Relaxed structures from a DFT study of As on Ge's site at the 30° Shockley partial in Ge (Fd-3m)

They can include metastable forms and reference structures, such as a clean host or a free molecule. Learned potentials proposed many of the starting structures, and made any amorphous part.

The defect in the dipole's cell (AsGe575, net moment 0.6 μB), relaxed in r2SCAN:
576
Lattice="21.4749 -19.7064 0.976 20.3655 19.7064 -0.8394 0 0 16.0607" pbc="T T T"
Ge 12.516 9.42 -0.335
Ge 28.771 10.253 -0.281
Ge 17.224 6.144 -0.16
Ge 26.491 6.965 -0.191
Ge 26.472 9.414 -0.199
Ge 14.853 10.236 -0.212
Ge 14.882 12.708 -0.189
Ge 21.94 2.86 -0.053
Ge 17.279 3.686 -0.091
Ge 24.242 3.687 -0.081
Ge 24.186 6.141 -0.137
Ge 19.546 6.959 -0.132
Ge 19.526 9.417 -0.146
Ge 21.846 10.234 -0.144
Ge 21.854 12.692 -0.113
Ge 17.222 13.517 -0.122
Ge 24.169 13.513 -0.142
Ge 24.206 15.97 -0.073
Ge 17.284 15.978 -0.039
Ge 19.623 16.808 -0.018
Ge 19.745 -0.417 0.086
Ge 15.2 0.404 0.076
Ge 22.043 0.405 0.063
Ge 12.935 -0.43 0.159
Ge 12.97 -2.901 0.289
Ge 26.889 -2.867 0.263
Ge 29.33 -6.95 0.424
Ge 10.748 -6.301 0.46
Ge 31.666 -6.096 0.532
Ge 10.741 -3.895 0.46
Ge 31.68 -3.599 0.476
Ge 8.411 -7.023 0.584
Ge 6.142 -2.897 0.703
Ge 34.047 -2.839 0.892
Ge 6.201 -0.412 0.877
Ge 3.944 0.427 0.976
Ge 41.286 -0.425 1.106
Ge 38.999 0.419 1.168
Ge 4.231 2.884 1.198
Ge 6.6 3.685 1.277
Ge 34.259 -0.391 1.36
Ge 6.647 6.152 1.366
Ge 34.562 3.777 1.5
Ge 34.586 6.214 1.541
Ge 8.996 6.938 1.58
Ge 11.347 10.266 1.644
Ge 32.263 2.995 1.727
Ge 13.712 6.134 1.75
Ge 29.958 7.006 1.668
Ge 29.946 9.447 1.691
Ge 9.599 -0.653 1.796
Ge 11.435 2.808 1.755
Ge 13.754 3.669 1.837
Ge 27.665 6.158 1.802
Ge 16.04 6.959 1.831
Ge 16.03 9.423 1.809
Ge 25.313 10.228 1.819
Ge 25.315 12.677 1.845
Ge 18.458 2.862 1.94
Ge 25.414 2.866 1.925
Ge 20.77 3.681 1.944
Ge 27.705 3.706 1.863
Ge 20.712 6.137 1.884
Ge 23.025 6.956 1.872
Ge 23.003 9.41 1.86
Ge 18.359 10.237 1.858
Ge 18.377 12.699 1.889
Ge 20.702 13.518 1.905
Ge 30.092 -0.397 2.023
Ge 25.551 0.411 2.017
Ge 20.755 15.976 1.981
Ge 23.077 16.806 1.959
Ge 16.287 -0.42 2.136
Ge 23.251 -0.419 2.058
Ge 11.748 0.382 2.139
Ge 18.587 0.408 2.093
Ge 18.766 -16.816 2.192
Ge 21.088 -15.986 2.169
Ge 21.139 -13.527 2.245
Ge 21.068 -3.691 2.206
Ge 16.421 -2.876 2.226
Ge 23.38 -2.873 2.21
Ge 16.528 -12.683 2.306
Ge 23.465 -12.709 2.261
Ge 16.527 -10.234 2.331
Ge 23.481 -10.248 2.293
Ge 18.838 -9.418 2.291
Ge 25.81 -9.435 2.341
Ge 18.814 -6.964 2.278
Ge 25.798 -6.971 2.32
Ge 14.174 -6.165 2.347
Ge 21.127 -6.147 2.266
Ge 14.129 -3.711 2.293
Ge 28.084 -3.684 2.315
Ge 28.127 -6.149 2.403
Ge 9.582 -3.01 2.434
Ge 30.402 -2.823 2.401
Ge 32.24 0.64 2.366
Ge 30.494 -10.282 2.51
Ge 11.897 -9.459 2.455
Ge 11.883 -7.02 2.479
Ge 32.846 -6.954 2.575
Ge 7.256 -6.219 2.611
Ge 7.278 -3.78 2.656
Ge 35.194 -6.166 2.787
Ge 7.574 0.374 2.801
Ge 35.247 -3.7 2.879
Ge 37.613 -2.897 2.955
Ge 2.827 -0.427 2.975
Ge 0.541 0.417 3.035
Ge 37.895 -0.439 3.174
Ge 35.641 0.404 3.274
Ge 7.8 2.823 3.265
Ge 35.701 2.888 3.448
Ge 10.175 6.077 3.624
Ge 33.429 7.017 3.567
Ge 10.171 3.581 3.689
Ge 31.095 3.888 3.693
Ge 31.094 6.293 3.69
Ge 12.51 6.936 3.73
Ge 12.516 9.42 3.681
Ge 28.79 10.234 3.732
Ge 26.504 6.97 3.82
Ge 26.478 9.42 3.815
Ge 14.853 10.239 3.806
Ge 14.877 12.711 3.833
Ge 14.95 2.853 3.889
Ge 28.868 2.891 3.862
Ge 17.271 3.679 3.927
Ge 24.251 3.684 3.931
Ge 17.217 6.14 3.856
Ge 24.199 6.14 3.876
Ge 19.54 6.956 3.883
Ge 19.525 9.416 3.868
Ge 21.845 10.235 3.871
Ge 21.861 12.694 3.899
Ge 17.216 13.517 3.902
Ge 24.179 13.514 3.87
Ge 24.227 15.973 3.936
Ge 28.9 0.422 3.997
Ge 21.949 2.862 3.96
Ge 17.273 15.978 3.987
Ge 19.609 16.807 4.006
Ge 19.796 -0.414 4.089
Ge 26.638 -0.417 4.077
Ge 15.074 0.401 4.125
Ge 22.094 0.408 4.065
Ge 22.219 -16.819 4.168
Ge 17.637 -15.977 4.224
Ge 24.559 -15.99 4.191
Ge 17.594 -3.695 4.232
Ge 24.558 -3.698 4.242
Ge 19.897 -2.869 4.203
Ge 12.767 -0.457 4.237
Ge 17.674 -13.521 4.292
Ge 24.619 -13.528 4.272
Ge 19.989 -12.701 4.263
Ge 26.959 -12.718 4.339
Ge 19.994 -10.243 4.294
Ge 15.369 -9.419 4.349
Ge 22.314 -9.427 4.297
Ge 15.347 -6.97 4.342
Ge 22.293 -6.969 4.283
Ge 24.614 -6.156 4.311
Ge 17.652 -6.148 4.287
Ge 12.972 -2.904 4.311
Ge 26.872 -2.865 4.281
Ge 13.07 -10.259 4.431
Ge 26.985 -10.248 4.363
Ge 29.335 -6.952 4.437
Ge 29.325 -9.436 4.488
Ge 10.7 -6.173 4.484
Ge 31.673 -6.098 4.541
Ge 10.684 -3.71 4.492
Ge 31.69 -3.604 4.472
Ge 8.409 -7.024 4.599
Ge 6.185 -2.927 4.709
Ge 6.397 -0.46 4.823
Ge 34.077 -2.86 4.883
Ge 4.094 0.406 4.94
Ge 32.312 0.635 4.929
Ge 41.229 -0.427 5.171
Ge 38.945 0.417 5.243
Ge 4.254 2.875 5.202
Ge 34.45 -0.426 5.252
Ge 6.614 3.676 5.272
Ge 6.657 6.147 5.37
Ge 34.586 3.782 5.473
Ge 34.595 6.218 5.546
Ge 32.295 2.988 5.594
Ge 9.002 6.936 5.59
Ge 29.951 7.019 5.736
Ge 29.944 9.456 5.737
Ge 11.346 10.268 5.659
Ge 11.404 2.791 5.785
Ge 13.701 6.122 5.77
Ge 27.66 6.161 5.825
Ge 16.033 6.95 5.848
Ge 16.028 9.416 5.824
Ge 25.312 10.225 5.834
Ge 30.264 -0.372 5.918
Ge 25.411 2.868 5.949
Ge 13.736 3.651 5.858
Ge 27.7 3.708 5.864
Ge 20.715 6.138 5.896
Ge 23.027 6.955 5.882
Ge 23.002 9.409 5.873
Ge 18.359 10.231 5.873
Ge 18.382 12.692 5.901
Ge 25.309 12.674 5.866
Ge 20.708 13.516 5.917
Ge 18.463 2.863 5.952
Ge 20.773 3.682 5.956
Ge 20.764 15.975 5.99
Ge 23.089 16.807 5.966
Ge 16.325 -0.421 6.101
Ge 23.225 -0.42 6.109
Ge 18.615 0.409 6.074
Ge 25.515 0.413 6.081
Ge 18.756 -16.817 6.214
Ge 21.08 -15.984 6.192
Ge 21.064 -3.691 6.224
Ge 16.427 -2.877 6.232
Ge 23.374 -2.874 6.228
Ge 21.134 -13.525 6.264
Ge 16.534 -12.679 6.313
Ge 23.461 -12.704 6.28
Ge 16.529 -10.231 6.345
Ge 23.481 -10.242 6.308
Ge 18.839 -9.417 6.307
Ge 18.812 -6.963 6.298
Ge 25.806 -6.963 6.334
Ge 21.124 -6.147 6.285
Ge 14.136 -3.714 6.314
Ge 28.101 -3.666 6.322
Ge 11.575 0.357 6.262
Ge 11.897 -9.46 6.442
Ge 25.812 -9.428 6.358
Ge 11.888 -7.024 6.443
Ge 14.18 -6.166 6.355
Ge 28.138 -6.137 6.412
Ge 30.433 -2.805 6.395
Ge 30.494 -10.284 6.524
Ge 32.839 -6.952 6.592
Ge 7.249 -6.226 6.632
Ge 9.549 -3 6.583
Ge 7.255 -3.789 6.704
Ge 35.184 -6.162 6.811
Ge 35.231 -3.692 6.906
Ge 2.898 -0.425 6.935
Ge 7.388 0.411 6.926
Ge 37.59 -2.889 6.98
Ge 0.612 0.417 7.009
Ge 37.75 -0.42 7.237
Ge 9.528 -0.647 7.258
Ge 35.452 0.455 7.344
Ge 7.763 2.845 7.3
Ge 35.661 2.92 7.465
Ge 10.166 6.082 7.643
Ge 33.434 7.018 7.576
Ge 10.152 3.588 7.711
Ge 31.15 3.706 7.677
Ge 31.142 6.169 7.694
Ge 12.505 6.936 7.746
Ge 12.515 9.42 7.695
Ge 28.772 10.252 7.75
Ge 26.491 6.966 7.837
Ge 26.472 9.415 7.831
Ge 14.854 10.235 7.82
Ge 14.882 12.706 7.843
Ge 29.073 0.451 7.939
Ge 14.965 2.852 7.9
Ge 28.864 2.897 7.868
Ge 17.279 3.686 7.939
Ge 24.242 3.688 7.947
Ge 17.225 6.144 7.87
Ge 24.187 6.141 7.893
Ge 19.546 6.958 7.898
Ge 19.527 9.417 7.884
Ge 21.846 10.234 7.886
Ge 21.855 12.692 7.917
Ge 17.222 13.516 7.91
Ge 24.17 13.513 7.888
Ge 21.941 2.86 7.977
Ge 17.285 15.977 7.991
Ge 24.207 15.97 7.957
Ge 19.624 16.808 8.014
Ge 19.746 -0.417 8.117
Ge 26.766 -0.415 8.058
Ge 15.2 0.404 8.106
Ge 22.045 0.405 8.093
Ge 22.236 -16.818 8.175
Ge 17.619 -15.979 8.243
Ge 24.573 -15.991 8.195
Ge 17.586 -3.693 8.25
Ge 19.888 -2.871 8.22
Ge 12.935 -0.431 8.188
Ge 17.664 -13.521 8.308
Ge 24.626 -13.53 8.28
Ge 19.983 -12.702 8.281
Ge 26.966 -12.725 8.349
Ge 19.995 -10.243 8.31
Ge 22.315 -9.425 8.313
Ge 22.298 -6.966 8.297
Ge 24.621 -6.151 8.324
Ge 17.641 -6.148 8.304
Ge 24.564 -3.691 8.253
Ge 12.971 -2.901 8.319
Ge 26.886 -2.867 8.289
Ge 26.987 -10.253 8.376
Ge 13.052 -10.241 8.446
Ge 15.363 -9.425 8.365
Ge 15.335 -6.976 8.36
Ge 29.324 -9.436 8.502
Ge 29.329 -6.952 8.452
Ge 10.748 -6.301 8.49
Ge 10.741 -3.895 8.49
Ge 31.668 -3.598 8.488
Ge 8.412 -7.023 8.615
Ge 31.664 -6.095 8.559
Ge 6.143 -2.897 8.733
Ge 34.041 -2.849 8.914
Ge 6.202 -0.412 8.908
Ge 3.945 0.426 9.007
Ge 41.293 -0.427 9.143
Ge 39.009 0.418 9.202
Ge 4.232 2.885 9.229
Ge 6.6 3.685 9.308
Ge 34.287 -0.401 9.367
Ge 6.647 6.152 9.397
Ge 34.573 3.782 9.516
Ge 34.589 6.219 9.565
Ge 8.996 6.938 9.611
Ge 32.266 3.026 9.738
Ge 29.957 7.01 9.699
Ge 29.945 9.45 9.726
Ge 11.347 10.266 9.674
Ge 9.599 -0.653 9.825
Ge 11.435 2.808 9.785
Ge 13.712 6.134 9.78
Ge 27.664 6.162 9.832
Ge 16.03 9.422 9.841
Ge 25.313 10.228 9.849
Ge 13.754 3.669 9.867
Ge 27.702 3.709 9.88
Ge 20.712 6.137 9.915
Ge 16.04 6.958 9.862
Ge 23.024 6.956 9.902
Ge 23.003 9.41 9.89
Ge 18.359 10.236 9.889
Ge 18.377 12.698 9.92
Ge 25.315 12.678 9.875
Ge 20.703 13.517 9.936
Ge 30.078 -0.41 10.043
Ge 25.552 0.412 10.044
Ge 18.458 2.862 9.971
Ge 25.413 2.867 9.954
Ge 20.769 3.681 9.974
Ge 20.756 15.976 10.012
Ge 23.077 16.806 9.99
Ge 23.252 -0.419 10.09
Ge 18.586 0.408 10.123
Ge 18.769 -16.816 10.218
Ge 21.09 -15.986 10.199
Ge 21.067 -3.69 10.236
Ge 23.379 -2.873 10.239
Ge 16.287 -0.42 10.167
Ge 11.749 0.382 10.169
Ge 21.139 -13.527 10.275
Ge 16.531 -12.682 10.334
Ge 23.466 -12.709 10.292
Ge 23.481 -10.248 10.323
Ge 18.839 -9.417 10.32
Ge 18.814 -6.963 10.308
Ge 25.797 -6.971 10.35
Ge 21.127 -6.146 10.296
Ge 14.129 -3.711 10.324
Ge 28.079 -3.686 10.341
Ge 16.421 -2.876 10.256
Ge 32.236 0.648 10.29
Ge 16.528 -10.233 10.361
Ge 25.81 -9.435 10.372
Ge 14.174 -6.164 10.378
Ge 28.127 -6.151 10.432
Ge 30.4 -2.834 10.424
Ge 30.493 -10.282 10.54
Ge 11.897 -9.458 10.485
Ge 11.883 -7.019 10.51
Ge 9.582 -3.01 10.465
Ge 32.844 -6.954 10.602
Ge 7.256 -6.218 10.642
Ge 7.278 -3.78 10.687
Ge 35.192 -6.166 10.818
Ge 7.575 0.374 10.832
Ge 35.242 -3.696 10.907
Ge 37.61 -2.899 10.984
Ge 2.83 -0.428 11.008
Ge 0.546 0.416 11.069
Ge 37.895 -0.441 11.205
Ge 35.639 0.416 11.291
Ge 7.8 2.823 11.296
Ge 35.709 2.896 11.466
Ge 33.432 7.016 11.594
Ge 10.171 3.581 11.719
Ge 31.086 3.885 11.707
Ge 10.175 6.078 11.654
Ge 31.096 6.297 11.722
Ge 12.516 9.42 11.711
Ge 12.51 6.936 11.76
Ge 26.502 6.971 11.85
Ge 26.478 9.421 11.845
Ge 14.852 10.239 11.836
Ge 28.789 10.236 11.764
Ge 14.95 2.853 11.919
Ge 28.855 2.904 11.889
Ge 17.217 6.139 11.887
Ge 24.197 6.141 11.906
Ge 19.54 6.956 11.914
Ge 19.525 9.415 11.898
Ge 21.845 10.235 11.901
Ge 14.876 12.712 11.864
Ge 21.861 12.694 11.93
Ge 17.216 13.517 11.932
Ge 24.179 13.514 11.901
Ge 28.894 0.438 12.005
Ge 21.948 2.861 11.99
Ge 17.271 3.678 11.957
Ge 24.249 3.685 11.96
Ge 17.271 15.979 12.017
Ge 24.227 15.973 11.967
Ge 19.608 16.807 12.036
Ge 19.794 -0.415 12.119
Ge 26.634 -0.42 12.108
Ge 22.093 0.407 12.094
Ge 22.22 -16.819 12.198
Ge 24.559 -15.989 12.222
Ge 19.896 -2.87 12.233
Ge 15.074 0.401 12.155
Ge 17.647 -15.975 12.251
Ge 17.674 -13.519 12.321
Ge 24.619 -13.528 12.302
Ge 19.99 -12.7 12.293
Ge 19.995 -10.242 12.324
Ge 22.315 -9.427 12.327
Ge 22.293 -6.968 12.313
Ge 24.615 -6.155 12.341
Ge 17.652 -6.149 12.317
Ge 17.594 -3.695 12.263
Ge 24.556 -3.697 12.271
Ge 12.972 -2.903 12.342
Ge 26.871 -2.867 12.308
Ge 12.766 -0.457 12.267
Ge 26.959 -12.718 12.37
Ge 26.985 -10.248 12.393
Ge 15.369 -9.42 12.379
Ge 15.346 -6.971 12.373
Ge 13.069 -10.259 12.461
Ge 29.324 -9.436 12.519
Ge 29.333 -6.953 12.466
Ge 10.7 -6.172 12.515
Ge 10.684 -3.709 12.523
Ge 31.681 -3.613 12.495
Ge 8.408 -7.022 12.632
Ge 31.673 -6.106 12.572
Ge 6.186 -2.926 12.739
Ge 34.061 -2.864 12.913
Ge 6.399 -0.46 12.854
As 32.299 0.643 12.914
Ge 4.097 0.406 12.971
Ge 41.226 -0.428 13.202
Ge 4.254 2.875 13.232
Ge 34.467 -0.423 13.28
Ge 38.939 0.418 13.276
Ge 6.614 3.677 13.303
Ge 6.657 6.147 13.401
Ge 34.609 3.772 13.504
Ge 32.298 3.023 13.62
Ge 34.588 6.215 13.577
Ge 9.002 6.936 13.621
Ge 11.346 10.267 13.69
Ge 11.403 2.791 13.816
Ge 13.701 6.122 13.8
Ge 29.951 7.016 13.768
Ge 29.944 9.455 13.768
Ge 30.209 -0.386 13.944
Ge 13.736 3.651 13.888
Ge 27.695 3.711 13.899
Ge 20.714 6.138 13.927
Ge 27.657 6.163 13.855
Ge 16.032 6.95 13.878
Ge 23.026 6.955 13.913
Ge 16.028 9.416 13.854
Ge 23.001 9.409 13.904
Ge 18.359 10.231 13.903
Ge 25.312 10.225 13.865
Ge 18.382 12.692 13.932
Ge 25.309 12.674 13.896
Ge 20.708 13.516 13.947
Ge 18.463 2.863 13.983
Ge 25.407 2.868 13.978
Ge 20.773 3.682 13.987
Ge 20.764 15.975 14.02
Ge 23.088 16.807 13.996
Ge 16.324 -0.422 14.131
Ge 23.222 -0.42 14.138
Ge 18.614 0.409 14.104
Ge 25.513 0.413 14.112
Ge 18.756 -16.816 14.246
Ge 21.081 -15.984 14.222
Ge 21.135 -13.524 14.295
Ge 16.533 -12.686 14.344
Ge 23.461 -12.703 14.311
Ge 23.483 -10.241 14.339
Ge 18.838 -9.42 14.338
Ge 18.811 -6.965 14.328
Ge 21.124 -6.148 14.315
Ge 14.135 -3.714 14.345
Ge 21.063 -3.692 14.255
Ge 16.426 -2.877 14.262
Ge 23.373 -2.874 14.259
Ge 11.576 0.357 14.293
Ge 16.526 -10.235 14.376
Ge 25.814 -9.426 14.389
Ge 25.808 -6.958 14.364
Ge 14.18 -6.167 14.386
Ge 28.143 -6.133 14.444
Ge 28.101 -3.656 14.351
Ge 30.452 -2.818 14.435
Ge 11.897 -9.462 14.473
Ge 11.887 -7.025 14.473
Ge 30.494 -10.284 14.555
Ge 32.839 -6.953 14.626
Ge 9.549 -2.999 14.614
Ge 7.248 -6.224 14.663
Ge 7.255 -3.788 14.735
Ge 35.182 -6.158 14.839
Ge 35.228 -3.685 14.942
Ge 37.588 -2.888 15.01
Ge 2.897 -0.425 14.964
Ge 0.611 0.417 15.038
Ge 7.389 0.412 14.957
Ge 9.528 -0.647 15.289
Ge 37.729 -0.417 15.26
Ge 7.763 2.845 15.33
Ge 35.424 0.465 15.404
Ge 35.661 2.925 15.514
Ge 33.435 7.014 15.611
Ge 10.152 3.588 15.742
Ge 31.149 3.687 15.736
Ge 10.166 6.082 15.674
Ge 31.145 6.159 15.719
Ge 12.505 6.937 15.777
Ge 14.965 2.853 15.93
Ge 28.856 2.898 15.902
Ge 29.067 0.457 16
Ge 26.76 -0.417 16.086
Ge 22.235 -16.818 16.206
Ge 24.572 -15.991 16.225
Ge 17.622 -15.979 16.276
Ge 17.663 -13.52 16.342
Ge 24.626 -13.529 16.31
Ge 19.982 -12.702 16.311
Ge 19.995 -10.243 16.34
Ge 22.316 -9.425 16.344
Ge 22.299 -6.966 16.328
Ge 17.64 -6.149 16.335
Ge 17.585 -3.693 16.28
Ge 24.565 -3.69 16.284
Ge 19.888 -2.872 16.251
Ge 26.966 -12.725 16.379
Ge 26.988 -10.252 16.407
Ge 15.363 -9.428 16.396
Ge 15.335 -6.977 16.39
Ge 24.622 -6.15 16.355
Ge 13.052 -10.244 16.476
Ge 29.325 -9.435 16.533
